Relaxed crystal structures

BaCaSiS4 (Pnma), relaxed in r2SCAN:
{"group": "Pnma", "cell": {"a": 13.359, "b": 9.274, "c": 6.104}, "sites": [["Ca", "4a", 0, 0, 0], ["Ba", "4c", 0.2851, 0.25, 0.8954], ["Si", "4c", 0.0795, 0.25, 0.375], ["S", "4c", 0.0553, 0.25, 0.7187], ["S", "4c", 0.4355, 0.25, 0.2818], ["S", "8d", 0.1631, 0.069, 0.2643]]}

SrCaSiS4 (Pnma), relaxed in r2SCAN:
{"group": "Pnma", "cell": {"a": 13.97, "b": 8.53, "c": 6.227}, "sites": [["Ca", "4a", 0, 0, 0], ["Sr", "4c", 0.2739, 0.25, 0.9655], ["Si", "4c", 0.0867, 0.25, 0.3984], ["S", "4c", 0.0818, 0.25, 0.7378], ["S", "4c", 0.446, 0.25, 0.2395], ["S", "8d", 0.16, 0.0512, 0.2691]]}

BaCaSiS4 (Pnma), relaxed in r2SCAN:
{"group": "Pnma", "cell": {"a": 11.575, "b": 9.297, "c": 6.74}, "sites": [["Ca", "4a", 0, 0, 0], ["Ba", "4c", 0.3574, 0.25, 0.9995], ["Si", "4c", 0.1799, 0.25, 0.4821], ["S", "4c", 0.1109, 0.25, 0.7746], ["S", "4c", 0.3639, 0.25, 0.4807], ["S", "8d", 0.1274, 0.0654, 0.326]]}

BaCaSiS4 (Pnma), relaxed in PBEsol:
{"group": "Pnma", "cell": {"a": 12.974, "b": 9.263, "c": 6.016}, "sites": [["Ca", "4a", 0, 0, 0], ["Ba", "4c", 0.2878, 0.25, 0.8879], ["Si", "4c", 0.0807, 0.25, 0.3712], ["S", "4c", 0.0524, 0.25, 0.7202], ["S", "4c", 0.4325, 0.25, 0.2884], ["S", "8d", 0.1679, 0.0692, 0.261]]}

BaCaSiSe2S2 (Pnma), relaxed in r2SCAN:
{"group": "Pnma", "cell": {"a": 13.568, "b": 9.644, "c": 6.106}, "sites": [["Ca", "4a", 0, 0, 0], ["Ba", "4c", 0.2828, 0.25, 0.8908], ["Si", "4c", 0.0738, 0.25, 0.3899], ["S", "4c", 0.0502, 0.25, 0.7328], ["S", "4c", 0.4359, 0.25, 0.2773], ["Se", "8d", 0.1668, 0.0673, 0.2774]]}

SrCaSiSe2S2 (Pnma), relaxed in r2SCAN:
{"group": "Pnma", "cell": {"a": 14.276, "b": 8.601, "c": 6.488}, "sites": [["Ca", "4a", 0, 0, 0], ["Sr", "4c", 0.2739, 0.25, 0.9562], ["Si", "4c", 0.0909, 0.25, 0.3802], ["Se", "4c", 0.0844, 0.25, 0.7284], ["Se", "4c", 0.4403, 0.25, 0.2446], ["S", "8d", 0.1603, 0.0519, 0.2534]]}

BaCaSiSeS3 (Pnma), relaxed in r2SCAN:
{"group": "Pnma", "cell": {"a": 13.329, "b": 9.281, "c": 6.395}, "sites": [["Ca", "4a", 0, 0, 0], ["Ba", "4c", 0.2956, 0.25, 0.9122], ["Si", "4c", 0.0857, 0.25, 0.3534], ["Se", "4c", 0.0606, 0.25, 0.706], ["S", "4c", 0.4401, 0.25, 0.2916], ["S", "8d", 0.1668, 0.0673, 0.2465]]}
